Relaxed structures from a DFT study of an adlayer of Cp on Mo(110)

They can include metastable forms and reference structures, such as a clean host or a free molecule. Learned potentials proposed many of the starting structures, and made any amorphous part.

A slab (C35H35Mo100), relaxed in rev-vdW-DF2 with the first 50 atoms held:
170
Lattice="13.6343 0 0 -4.5448 12.8545 0 0 0 25" pbc="T T F"
Mo 0 0 6
Mo 2.727 0 6
Mo 5.454 0 6
Mo 8.181 0 6
Mo 10.907 0 6
Mo -0.909 2.571 6
Mo 1.818 2.571 6
Mo 4.545 2.571 6
Mo 7.272 2.571 6
Mo 9.998 2.571 6
Mo -1.818 5.142 6
Mo 0.909 5.142 6
Mo 3.636 5.142 6
Mo 6.363 5.142 6
Mo 9.089 5.142 6
Mo -2.727 7.713 6
Mo 0 7.713 6
Mo 2.727 7.713 6
Mo 5.454 7.713 6
Mo 8.181 7.713 6
Mo -3.636 10.284 6
Mo -0.909 10.284 6
Mo 1.818 10.284 6
Mo 4.545 10.284 6
Mo 7.272 10.284 6
Mo 0.909 1.286 8.226
Mo 3.636 1.286 8.226
Mo 6.363 1.286 8.226
Mo 9.089 1.286 8.226
Mo 11.816 1.286 8.226
Mo 0 3.856 8.226
Mo 2.727 3.856 8.226
Mo 5.454 3.856 8.226
Mo 8.181 3.856 8.226
Mo 10.907 3.856 8.226
Mo -0.909 6.427 8.226
Mo 1.818 6.427 8.226
Mo 4.545 6.427 8.226
Mo 7.272 6.427 8.226
Mo 9.999 6.427 8.226
Mo -1.818 8.998 8.226
Mo 0.909 8.998 8.226
Mo 3.636 8.998 8.226
Mo 6.363 8.998 8.226
Mo 9.089 8.998 8.226
Mo -2.727 11.569 8.226
Mo 0 11.569 8.226
Mo 2.727 11.569 8.226
Mo 5.454 11.569 8.226
Mo 8.181 11.569 8.226
Mo 2.719 0.013 10.441
Mo 1.84 2.561 10.428
Mo 0.925 5.127 10.429
Mo 3.637 5.127 10.447
Mo 11.814 5.133 10.402
Mo 5.456 7.728 10.442
Mo 8.173 7.721 10.372
Mo -0.93 10.273 10.444
Mo 1.799 10.293 10.412
Mo -0.903 2.561 10.458
Mo 4.547 2.553 10.463
Mo 7.28 2.583 10.455
Mo 9.982 2.562 10.459
Mo 6.36 5.117 10.464
Mo 9.109 5.141 10.466
Mo -2.712 7.708 10.483
Mo -0.008 7.708 10.467
Mo 2.755 7.719 10.453
Mo -3.618 10.284 10.471
Mo 4.516 10.296 10.474
Mo 7.248 10.296 10.466
Mo 0.902 12.848 10.458
Mo 6.362 12.841 10.472
Mo 3.639 12.851 10.453
Mo 9.074 12.852 10.472
Mo 0.018 3.864 12.522
Mo 7.318 6.505 12.511
Mo 9.078 8.963 12.504
Mo 6.389 1.294 12.639
Mo 9.114 1.363 12.626
Mo 5.539 3.937 12.648
Mo 10.971 3.918 12.64
Mo -0.861 6.424 12.58
Mo 10.03 6.471 12.56
Mo 0.892 8.989 12.557
Mo 3.612 8.973 12.581
Mo 6.31 8.979 12.612
Mo -2.745 11.508 12.598
Mo 0.021 11.611 12.596
Mo 3.644 1.243 12.721
Mo 0.902 1.303 12.659
Mo 11.779 1.294 12.666
Mo 2.737 3.797 12.653
Mo 1.85 6.424 12.721
Mo 4.54 6.417 12.722
Mo 2.744 11.531 12.701
Mo 5.509 11.513 12.673
Mo 8.229 11.51 12.739
Mo 8.169 3.86 12.791
Mo -1.712 8.915 13.128
C 8.794 9.956 14.542
C 5.044 0.123 14.583
C 10.195 1.702 14.62
C 9.064 2.702 14.624
C 0.842 3.008 14.632
C 6.616 4.719 14.648
C 0.304 6.194 14.616
C 6.318 7.096 14.582
C 1.535 8.19 14.597
C 9.646 11.18 14.581
C 1.061 11.581 14.599
H 4.914 11.901 14.624
C 2.252 1.194 14.735
C 3.092 2.415 14.726
C 11.431 2.49 14.692
C 9.7 4.038 14.713
C 5.142 5.065 14.661
C 7.32 6.037 14.66
C -0.707 7.296 14.691
C 0.064 8.572 14.677
C 9.704 8.79 14.731
C 6.193 1.033 14.811
C 0.866 1.573 14.832
C 2.19 3.57 14.779
C 4.985 6.522 14.819
C 1.643 6.747 14.831
C -2.572 10.7 14.767
C 7.368 0.211 14.889
H -0.041 3.566 14.945
C 11.122 3.885 14.867
C 2.494 11.67 14.883
H 6.548 8.092 14.983
C 5.722 11.242 15.031
H 12.331 2.063 15.124
H 0.06 5.276 15.141
H 2.261 8.845 15.097
C -2.614 9.287 15.086
H 7.853 9.933 15.09
H 0.496 10.808 15.115
H 2.556 0.269 15.205
H 4.462 4.421 15.219
H 9.212 4.875 15.202
H 9.323 7.881 15.205
H 9.339 11.997 15.239
H 4.213 0.271 15.27
H 8.307 0.556 15.303
H 10.117 0.86 15.311
H 4.047 2.449 15.253
H 8.238 2.495 15.31
H 8.196 6.211 15.287
H 4.507 9.352 15.277
H -1.853 11.315 15.314
H 0.149 1.006 15.425
H 6.098 1.963 15.378
H 6.911 3.976 15.401
H 2.388 4.416 15.437
H 11.756 4.626 15.35
H -1.488 7.132 15.439
H 4.298 6.965 15.545
H -0.153 9.31 15.457
H 3.041 10.948 15.492
H 2.342 6.328 15.557
C 5.306 9.996 15.648
H 7.207 12.765 15.817
H -2.073 8.892 15.948
C 6.695 11.815 15.944
C 6.05 9.793 16.801
C 6.906 10.927 16.985
H 5.986 8.93 17.462
H 7.616 11.057 17.802

A slab (C35H35Mo100), relaxed in rev-vdW-DF2 with the first 50 atoms held:
170
Lattice="13.6343 0 0 -4.5448 12.8545 0 0 0 25" pbc="T T F"
Mo 0 0 6
Mo 2.727 0 6
Mo 5.454 0 6
Mo 8.181 0 6
Mo 10.907 0 6
Mo -0.909 2.571 6
Mo 1.818 2.571 6
Mo 4.545 2.571 6
Mo 7.272 2.571 6
Mo 9.998 2.571 6
Mo -1.818 5.142 6
Mo 0.909 5.142 6
Mo 3.636 5.142 6
Mo 6.363 5.142 6
Mo 9.089 5.142 6
Mo -2.727 7.713 6
Mo 0 7.713 6
Mo 2.727 7.713 6
Mo 5.454 7.713 6
Mo 8.181 7.713 6
Mo -3.636 10.284 6
Mo -0.909 10.284 6
Mo 1.818 10.284 6
Mo 4.545 10.284 6
Mo 7.272 10.284 6
Mo 0.909 1.286 8.226
Mo 3.636 1.286 8.226
Mo 6.363 1.286 8.226
Mo 9.089 1.286 8.226
Mo 11.816 1.286 8.226
Mo 0 3.856 8.226
Mo 2.727 3.856 8.226
Mo 5.454 3.856 8.226
Mo 8.181 3.856 8.226
Mo 10.907 3.856 8.226
Mo -0.909 6.427 8.226
Mo 1.818 6.427 8.226
Mo 4.545 6.427 8.226
Mo 7.272 6.427 8.226
Mo 9.999 6.427 8.226
Mo -1.818 8.998 8.226
Mo 0.909 8.998 8.226
Mo 3.636 8.998 8.226
Mo 6.363 8.998 8.226
Mo 9.089 8.998 8.226
Mo -2.727 11.569 8.226
Mo 0 11.569 8.226
Mo 2.727 11.569 8.226
Mo 5.454 11.569 8.226
Mo 8.181 11.569 8.226
Mo 10.908 0.026 10.446
Mo 4.529 2.557 10.422
Mo 7.289 2.597 10.439
Mo -1.802 5.104 10.418
Mo 0.932 5.145 10.44
Mo 3.608 5.156 10.433
Mo 2.734 7.725 10.437
Mo 5.438 7.713 10.435
Mo 8.16 7.737 10.43
Mo -0.915 10.263 10.411
Mo 1.829 10.303 10.443
Mo -1.804 12.849 10.424
Mo 9.088 12.825 10.399
Mo 8.171 0.012 10.475
Mo 1.827 2.581 10.467
Mo 9.971 2.578 10.463
Mo 12.721 2.575 10.466
Mo 6.362 5.154 10.451
Mo 9.101 5.151 10.482
Mo 0 7.714 10.458
Mo 10.899 7.7 10.479
Mo -3.621 10.271 10.454
Mo 4.534 10.301 10.475
Mo 7.279 10.284 10.486
Mo 0.927 12.851 10.493
Mo 0.857 1.178 12.487
Mo 5.412 3.851 12.514
Mo 9.977 6.415 12.547
Mo -0.002 11.563 12.537
Mo 6.367 1.31 12.569
Mo 11.881 1.298 12.578
Mo -0.916 6.333 12.552
Mo 7.221 6.423 12.607
Mo 0.84 8.961 12.59
Mo 3.656 9.082 12.59
Mo -2.748 11.457 12.584
Mo 5.489 11.655 12.569
Mo 9.099 1.391 12.717
Mo 2.7 3.762 12.654
Mo 10.923 3.85 12.66
Mo 4.481 6.381 12.708
Mo 1.86 6.508 12.718
Mo 9.065 8.925 12.69
Mo 6.286 8.985 12.724
Mo 8.219 11.511 12.678
Mo 3.646 1.25 12.803
Mo 0.07 3.876 12.779
Mo 8.114 3.97 12.845
Mo -1.778 9 12.805
Mo 2.735 11.542 13.053
C -0.182 12.697 14.546
C 5.191 1.082 14.566
C 1.777 1.152 14.571
C 10.999 2.32 14.633
C 2.587 2.386 14.589
C 6.065 4.143 14.636
C 4.694 4.68 14.61
C 1.248 7.995 14.613
C -0.237 8.309 14.612
C 4.714 9.085 14.637
C 3.712 10.185 14.647
C -2.556 10.324 14.637
C -3.77 11.205 14.615
C 0.375 1.498 14.688
C 1.602 3.513 14.658
C 6.994 5.299 14.656
C 0.124 5.952 14.695
C 6.135 6.519 14.652
C -0.898 6.971 14.678
C 8.709 10.325 14.721
C 5.916 11.105 14.706
C 0.771 11.545 14.702
C 4.498 11.452 14.659
C 6.595 0.645 14.768
C 9.635 1.831 14.826
C 0.268 2.942 14.825
C 8.8 3.041 14.825
C 11.055 3.759 14.831
C 9.701 4.216 14.762
C 4.734 6.115 14.829
C 1.445 6.566 14.835
C -3.077 8.947 14.774
C 6.031 9.646 14.836
H 11.823 1.67 14.927
C 9.125 8.964 14.906
H 2.114 0.272 15.093
H 3.898 4.119 15.086
H 1.919 8.68 15.129
C 2.025 12.105 15.096
H -0.285 0.812 15.222
H 4.91 1.922 15.197
H -0.1 5.033 15.215
H 9.46 5.204 15.154
H 6.504 7.378 15.204
H 4.436 8.198 15.187
H 0.428 10.636 15.197
H 7.845 10.694 15.239
H 7.293 1.296 15.288
H 6.243 3.275 15.266
H 11.818 4.343 15.33
H 1.877 4.363 15.277
H -1.8 6.769 15.256
H -2.543 8.195 15.338
H -1.72 10.645 15.266
H 6.551 11.805 15.255
H -3.774 12.066 15.28
H 4.225 12.289 15.29
H -0.996 12.61 15.266
H 3.344 2.455 15.378
H 7.763 5.327 15.43
H 8.558 8.194 15.429
H -0.52 9.048 15.374
H 2.953 10.017 15.417
H 7.935 3.067 15.483
H 6.715 9.182 15.549
H 9.457 1.047 15.571
H -0.4 3.331 15.595
H 2.178 6.199 15.557
H 4.075 6.568 15.573
H 2.576 11.713 15.947

A slab (C40H40Mo100), relaxed in rev-vdW-DF2 with the first 50 atoms held:
180
Lattice="13.6343 0 0 -4.5448 12.8545 0 0 0 25" pbc="T T F"
Mo 0 0 6
Mo 2.727 0 6
Mo 5.454 0 6
Mo 8.181 0 6
Mo 10.907 0 6
Mo -0.909 2.571 6
Mo 1.818 2.571 6
Mo 4.545 2.571 6
Mo 7.272 2.571 6
Mo 9.998 2.571 6
Mo -1.818 5.142 6
Mo 0.909 5.142 6
Mo 3.636 5.142 6
Mo 6.363 5.142 6
Mo 9.089 5.142 6
Mo -2.727 7.713 6
Mo 0 7.713 6
Mo 2.727 7.713 6
Mo 5.454 7.713 6
Mo 8.181 7.713 6
Mo -3.636 10.284 6
Mo -0.909 10.284 6
Mo 1.818 10.284 6
Mo 4.545 10.284 6
Mo 7.272 10.284 6
Mo 0.909 1.286 8.226
Mo 3.636 1.286 8.226
Mo 6.363 1.286 8.226
Mo 9.089 1.286 8.226
Mo 11.816 1.286 8.226
Mo 0 3.856 8.226
Mo 2.727 3.856 8.226
Mo 5.454 3.856 8.226
Mo 8.181 3.856 8.226
Mo 10.907 3.856 8.226
Mo -0.909 6.427 8.226
Mo 1.818 6.427 8.226
Mo 4.545 6.427 8.226
Mo 7.272 6.427 8.226
Mo 9.999 6.427 8.226
Mo -1.818 8.998 8.226
Mo 0.909 8.998 8.226
Mo 3.636 8.998 8.226
Mo 6.363 8.998 8.226
Mo 9.089 8.998 8.226
Mo -2.727 11.569 8.226
Mo 0 11.569 8.226
Mo 2.727 11.569 8.226
Mo 5.454 11.569 8.226
Mo 8.181 11.569 8.226
Mo 5.473 0.021 10.43
Mo 1.829 2.569 10.419
Mo 12.702 2.554 10.397
Mo 3.611 5.126 10.415
Mo 6.385 5.149 10.419
Mo 0.019 7.72 10.433
Mo 2.708 7.737 10.443
Mo 5.445 7.725 10.431
Mo 10.906 7.678 10.442
Mo 1.834 10.288 10.432
Mo 7.27 10.295 10.447
Mo -1.821 12.834 10.41
Mo 8.178 0.011 10.464
Mo 4.556 2.561 10.482
Mo 7.27 2.587 10.481
Mo 10.016 2.603 10.452
Mo 9.082 5.134 10.509
Mo 0.912 5.165 10.458
Mo 11.799 5.158 10.471
Mo 8.19 7.71 10.476
Mo -0.906 10.285 10.451
Mo 4.54 10.274 10.453
Mo 9.995 10.277 10.485
Mo -4.529 12.846 10.453
Mo 6.377 12.847 10.469
Mo -0.069 3.768 12.438
Mo 3.64 1.291 12.535
Mo 9.091 1.31 12.516
Mo 5.449 3.864 12.544
Mo 4.501 6.409 12.491
Mo 0.886 1.204 12.564
Mo 1.778 6.34 12.64
Mo -1.783 8.942 12.554
Mo 6.329 8.959 12.592
Mo 9.115 8.979 12.639
Mo -0.041 11.547 12.565
Mo 2.744 11.61 12.574
Mo 11.875 1.231 12.678
Mo 10.927 3.844 12.739
Mo 8.209 3.884 12.694
Mo 7.188 6.47 12.653
Mo 10 6.495 12.679
Mo 0.978 9.065 12.72
Mo 8.171 11.504 12.692
Mo 5.406 11.573 12.735
Mo 2.719 3.837 12.799
Mo -0.876 6.463 12.758
Mo 3.622 8.931 12.769
Mo -2.663 11.603 12.799
Mo 6.381 1.242 13.059
C 3.433 2.426 14.547
C 4.243 3.672 14.54
C 0.785 3.78 14.517
C 1.072 0.155 14.621
C 9.556 0.602 14.596
C -0.182 0.989 14.599
C 8.155 1.046 14.597
C -0.631 4.171 14.582
C 1.613 4.996 14.582
C 5.394 6.527 14.592
H 8.928 6.51 14.556
C 6.306 7.677 14.598
C 0.431 10.624 14.614
C -1.036 10.969 14.605
C 2.782 12.673 14.638
C 12.339 0.064 14.735
C 4.405 1.293 14.713
C 5.656 3.254 14.72
H 10.54 4.81 14.671
C 0.655 6.14 14.657
C 4.024 7.061 14.689
C -0.728 8.617 14.72
C 5.466 8.899 14.73
H 8.277 9.108 14.675
C -1.711 9.659 14.665
C 3.73 11.516 14.663
C -0.696 5.61 14.805
C -3.934 11.618 14.757
H 7.937 5.033 14.88
C 4.072 8.49 14.906
C 0.603 9.197 14.852
C 8.267 11.579 14.898
C 5.076 12.021 14.854
H 10.222 1.326 15.054
C 5.673 1.862 15.071
H 1.095 2.912 15.079
H 12.314 3.496 15.075
C 9.922 3.978 15.084
C 9.549 7.269 15.083
H 1.115 11.298 15.112
H 4.078 0.386 15.218
H 1.898 0.499 15.248
H -0.219 1.866 15.241
H 2.593 2.351 15.238
H 6.341 3.924 15.216
H 3.97 4.518 15.169
H 5.657 5.642 15.167
H 3.233 6.485 15.156
H 7.188 7.635 15.24
H -1.022 7.708 15.22
H -2.636 9.469 15.194
H 3.404 10.637 15.204
H 11.476 0.371 15.298
H 7.988 1.887 15.265
H 0.96 6.994 15.256
C 9.021 8.591 15.3
H 5.862 9.745 15.288
H -3.361 10.887 15.305
H -1.334 11.727 15.34
C 8.542 4.274 15.389
H 2.357 5.022 15.386
H 2.012 12.595 15.409
H -1.413 6.026 15.511
H 7.73 10.819 15.46
H 1.348 8.822 15.558
H 3.408 8.947 15.643
H 5.76 11.583 15.582
H 6.251 1.503 15.921
C 10.395 3.199 16.207
C 10.225 6.907 16.297
H 11.398 2.809 16.371
H 10.609 5.921 16.545
C 8.204 3.687 16.613
C 9.4 9.019 16.58
H 9.153 9.973 17.044
C 9.354 3.03 17.115
H 7.243 3.751 17.12
C 10.142 7.974 17.188
H 9.415 2.48 18.054
H 10.537 7.985 18.203

A slab (C40H40Mo100), relaxed in rev-vdW-DF2 with the first 50 atoms held:
180
Lattice="13.6343 0 0 -4.5448 12.8545 0 0 0 25" pbc="T T F"
Mo 0 0 6
Mo 2.727 0 6
Mo 5.454 0 6
Mo 8.181 0 6
Mo 10.907 0 6
Mo -0.909 2.571 6
Mo 1.818 2.571 6
Mo 4.545 2.571 6
Mo 7.272 2.571 6
Mo 9.998 2.571 6
Mo -1.818 5.142 6
Mo 0.909 5.142 6
Mo 3.636 5.142 6
Mo 6.363 5.142 6
Mo 9.089 5.142 6
Mo -2.727 7.713 6
Mo 0 7.713 6
Mo 2.727 7.713 6
Mo 5.454 7.713 6
Mo 8.181 7.713 6
Mo -3.636 10.284 6
Mo -0.909 10.284 6
Mo 1.818 10.284 6
Mo 4.545 10.284 6
Mo 7.272 10.284 6
Mo 0.909 1.286 8.226
Mo 3.636 1.286 8.226
Mo 6.363 1.286 8.226
Mo 9.089 1.286 8.226
Mo 11.816 1.286 8.226
Mo 0 3.856 8.226
Mo 2.727 3.856 8.226
Mo 5.454 3.856 8.226
Mo 8.181 3.856 8.226
Mo 10.907 3.856 8.226
Mo -0.909 6.427 8.226
Mo 1.818 6.427 8.226
Mo 4.545 6.427 8.226
Mo 7.272 6.427 8.226
Mo 9.999 6.427 8.226
Mo -1.818 8.998 8.226
Mo 0.909 8.998 8.226
Mo 3.636 8.998 8.226
Mo 6.363 8.998 8.226
Mo 9.089 8.998 8.226
Mo -2.727 11.569 8.226
Mo 0 11.569 8.226
Mo 2.727 11.569 8.226
Mo 5.454 11.569 8.226
Mo 8.181 11.569 8.226
Mo 13.62 0.02 10.446
Mo 12.718 2.561 10.426
Mo 0.909 5.146 10.44
Mo 3.627 5.127 10.403
Mo 9.075 5.165 10.44
Mo 11.803 5.157 10.433
Mo -2.716 7.725 10.449
Mo 2.717 7.727 10.404
Mo 5.469 7.711 10.446
Mo -0.897 10.277 10.416
Mo 1.817 10.275 10.44
Mo 4.556 10.277 10.423
Mo 7.282 10.3 10.422
Mo 5.445 0.013 10.473
Mo 10.903 0.002 10.46
Mo 1.816 2.561 10.481
Mo 4.561 2.571 10.467
Mo 7.281 2.561 10.484
Mo 9.989 2.579 10.461
Mo 6.388 5.145 10.463
Mo -0.002 7.722 10.457
Mo 8.183 7.718 10.461
Mo -3.634 10.274 10.466
Mo -1.821 12.849 10.453
Mo 3.612 12.849 10.458
Mo 4.501 6.42 12.522
Mo -2.767 11.577 12.521
Mo 0.862 1.264 12.65
Mo 5.408 3.814 12.587
Mo 10.899 3.843 12.562
Mo -0.052 3.878 12.559
Mo 1.797 6.382 12.588
Mo 9.98 6.458 12.612
Mo 0.919 9.032 12.643
Mo 6.328 8.951 12.59
Mo 9.057 9.007 12.634
Mo 8.136 11.511 12.632
Mo 2.746 11.579 12.566
Mo 5.434 11.554 12.62
Mo 3.593 1.255 12.689
Mo 9.124 1.286 12.682
Mo 11.852 1.328 12.652
Mo 2.744 3.895 12.716
Mo 8.21 3.891 12.707
Mo -0.923 6.438 12.714
Mo -1.8 9.024 12.715
Mo 3.615 8.963 12.689
Mo -0.031 11.547 12.662
Mo 7.257 6.465 12.804
Mo 6.364 1.287 12.857
H 12.046 0.43 14.568
C 4.164 3.658 14.585
C 9.823 4.254 14.61
C 1.52 5.061 14.568
C 0.853 6.388 14.626
C 6.11 7.785 14.605
C 5.283 9.029 14.635
C -1.71 10.819 14.614
C 3.953 11.675 14.573
H 9.05 11.669 14.58
C 2.753 12.534 14.639
H 1.074 0.265 14.728
C 3.052 2.696 14.67
C 5.413 2.852 14.67
C 0.429 4.078 14.7
C 10.082 5.704 14.697
C 8.765 6.332 14.683
C 5.147 6.67 14.661
C 3.816 7.215 14.712
C -0.254 9.041 14.743
H 9.749 9.137 14.672
C 0.549 10.252 14.687
C 5.116 12.559 14.67
C 7.785 1.061 14.76
C 4.99 1.451 14.799
C -0.8 4.776 14.801
C 7.758 5.262 14.775
C 3.872 8.655 14.838
C -0.358 11.383 14.784
C 9.225 1.055 14.874
C 3.559 1.375 14.875
H 10.546 3.485 14.901
C 8.434 3.993 14.87
C -0.577 6.192 14.865
C -1.66 9.372 14.856
C 12.674 1.218 15.046
H -2.586 11.378 14.975
H 1.373 7.192 15.139
H 1.544 10.279 15.129
C 8.411 10.906 15.066
H 6.063 12.191 15.065
H 2.12 2.922 15.16
H 0.525 3.118 15.185
H 11.98 4.294 15.243
H 4.125 4.551 15.207
H 5.334 5.775 15.242
H 3.038 6.644 15.197
H 8.63 7.275 15.184
C 8.875 9.553 15.204
H 5.711 9.892 15.151
H 3.941 10.785 15.184
C 0.427 0.923 15.322
H 6.197 3.248 15.316
H 2.363 4.965 15.255
H 6.942 7.818 15.309
H 0.125 8.208 15.305
H 1.952 12.18 15.288
H 3.011 0.616 15.42
H 5.552 0.742 15.39
H 7.242 1.775 15.364
H 9.778 1.795 15.437
H 6.856 5.391 15.359
H 10.833 6.11 15.368
H 8.097 3.204 15.53
H -1.171 6.848 15.499
H 3.201 9.169 15.532
H -0.156 12.18 15.49
H -2.305 8.861 15.573
C 12.194 1.909 16.212
C 7.687 11.22 16.257
H 11.18 2.24 16.413
C 8.426 9.066 16.448
H 7.314 12.199 16.548
C 0.761 1.429 16.582
H 8.658 8.104 16.902
H 1.733 1.369 17.067
C -0.399 2.029 17.131
C 7.684 10.091 17.079
H -0.469 2.502 18.109
H 7.232 10.027 18.067

A slab (C40H40Mo100), relaxed in rev-vdW-DF2 with the first 50 atoms held:
180
Lattice="13.6343 0 0 -4.5448 12.8545 0 0 0 25" pbc="T T F"
Mo 0 0 6
Mo 2.727 0 6
Mo 5.454 0 6
Mo 8.181 0 6
Mo 10.907 0 6
Mo -0.909 2.571 6
Mo 1.818 2.571 6
Mo 4.545 2.571 6
Mo 7.272 2.571 6
Mo 9.998 2.571 6
Mo -1.818 5.142 6
Mo 0.909 5.142 6
Mo 3.636 5.142 6
Mo 6.363 5.142 6
Mo 9.089 5.142 6
Mo -2.727 7.713 6
Mo 0 7.713 6
Mo 2.727 7.713 6
Mo 5.454 7.713 6
Mo 8.181 7.713 6
Mo -3.636 10.284 6
Mo -0.909 10.284 6
Mo 1.818 10.284 6
Mo 4.545 10.284 6
Mo 7.272 10.284 6
Mo 0.909 1.286 8.226
Mo 3.636 1.286 8.226
Mo 6.363 1.286 8.226
Mo 9.089 1.286 8.226
Mo 11.816 1.286 8.226
Mo 0 3.856 8.226
Mo 2.727 3.856 8.226
Mo 5.454 3.856 8.226
Mo 8.181 3.856 8.226
Mo 10.907 3.856 8.226
Mo -0.909 6.427 8.226
Mo 1.818 6.427 8.226
Mo 4.545 6.427 8.226
Mo 7.272 6.427 8.226
Mo 9.999 6.427 8.226
Mo -1.818 8.998 8.226
Mo 0.909 8.998 8.226
Mo 3.636 8.998 8.226
Mo 6.363 8.998 8.226
Mo 9.089 8.998 8.226
Mo -2.727 11.569 8.226
Mo 0 11.569 8.226
Mo 2.727 11.569 8.226
Mo 5.454 11.569 8.226
Mo 8.181 11.569 8.226
Mo 13.621 0.006 10.421
Mo 12.727 2.556 10.438
Mo 3.627 5.13 10.405
Mo 11.808 5.15 10.448
Mo 9.072 5.163 10.434
Mo 2.715 7.723 10.401
Mo 5.469 7.713 10.447
Mo -0.903 10.274 10.418
Mo 1.813 10.281 10.441
Mo 4.556 10.282 10.415
Mo 7.284 10.293 10.43
Mo -1.816 12.843 10.449
Mo 5.444 0.016 10.473
Mo 10.903 0.01 10.464
Mo 1.818 2.567 10.478
Mo 4.561 2.572 10.468
Mo 7.275 2.569 10.478
Mo 9.991 2.579 10.457
Mo 0.904 5.141 10.45
Mo 6.379 5.15 10.458
Mo -2.721 7.715 10.46
Mo -0.003 7.718 10.454
Mo 8.19 7.712 10.467
Mo -3.63 10.267 10.471
Mo 3.611 12.851 10.456
Mo 10.925 3.829 12.527
Mo 4.49 6.408 12.547
Mo -2.766 11.588 12.538
Mo 0.865 1.19 12.602
Mo 11.86 1.277 12.65
Mo 5.404 3.83 12.591
Mo -0.045 3.86 12.639
Mo 1.789 6.384 12.581
Mo 6.323 8.939 12.584
Mo 0.925 9.044 12.637
Mo 8.121 11.506 12.609
Mo 2.754 11.602 12.581
Mo 5.41 11.556 12.608
Mo 3.604 1.262 12.697
Mo 9.119 1.318 12.664
Mo 2.726 3.868 12.709
Mo 8.201 3.914 12.693
Mo -0.923 6.443 12.724
Mo 9.98 6.449 12.652
Mo -1.785 9.022 12.708
Mo 3.604 8.972 12.651
Mo 9.1 9.022 12.683
Mo -0.029 11.555 12.664
Mo 6.372 1.286 12.847
Mo 7.248 6.482 12.779
C 9.828 4.412 14.547
C 1.439 5.042 14.545
H 1.068 1.581 14.604
C 4.153 3.691 14.608
C 0.796 6.391 14.575
C 6.029 7.814 14.589
C 5.164 9.035 14.55
H 9.959 9.82 14.604
C -1.638 10.886 14.577
C 4.024 11.761 14.554
C 2.805 12.601 14.644
C 5.171 12.692 14.6
H 12.11 2.253 14.699
C 3.05 2.732 14.721
C 5.408 2.901 14.678
C 10.016 5.864 14.746
C 8.668 6.405 14.711
C 5.08 6.691 14.708
C 0.601 10.287 14.698
H 8.289 11.846 14.716
C 7.81 1.137 14.762
C 4.996 1.493 14.787
H 10.592 3.663 14.794
C 0.346 4.088 14.835
C 8.456 4.05 14.827
C 7.715 5.287 14.762
C 3.747 7.202 14.757
C 3.764 8.652 14.797
C -0.212 9.086 14.761
C -1.616 9.434 14.837
C -0.288 11.43 14.784
C 9.251 1.171 14.85
C 3.565 1.409 14.888
C -0.623 6.218 14.904
H -2.519 11.487 14.876
H 6.171 12.414 14.918
C -0.844 4.818 15.014
H 5.576 9.915 15.033
C 8.015 10.816 15.049
H 1.338 7.197 15.062
C 9.009 9.774 15.134
H 1.601 10.311 15.125
C 0.296 1.023 15.161
H 4.106 4.6 15.203
H 2.314 4.957 15.191
H 8.467 7.351 15.189
H 4.035 10.888 15.199
C 12.542 1.401 15.251
H 2.142 2.975 15.254
H 6.199 3.293 15.319
H 6.801 5.358 15.335
H 5.305 5.805 15.287
H 2.979 6.626 15.252
H 6.84 7.895 15.319
H 0.152 8.253 15.336
H 2.027 12.233 15.315
H 3.023 0.64 15.426
H 5.571 0.781 15.364
H 7.25 1.849 15.351
H 9.816 1.92 15.395
H 0.47 3.162 15.387
H 10.738 6.28 15.444
H 8.19 3.26 15.518
H 11.931 4.392 15.512
H -1.197 6.942 15.477
H -2.279 8.939 15.549
H 3.119 9.199 15.491
H -0.084 12.234 15.481
C 7.187 10.662 16.199
C 0.631 0.333 16.347
C 8.804 9.056 16.328
C 12.071 0.955 16.51
H 6.37 11.311 16.505
H -2.947 12.763 16.614
H 9.426 8.25 16.718
H 11.069 1.09 16.912
C 7.669 9.595 16.968
C 13.127 0.31 17.174
H 7.251 9.259 17.917
H 8.527 12.701 18.157
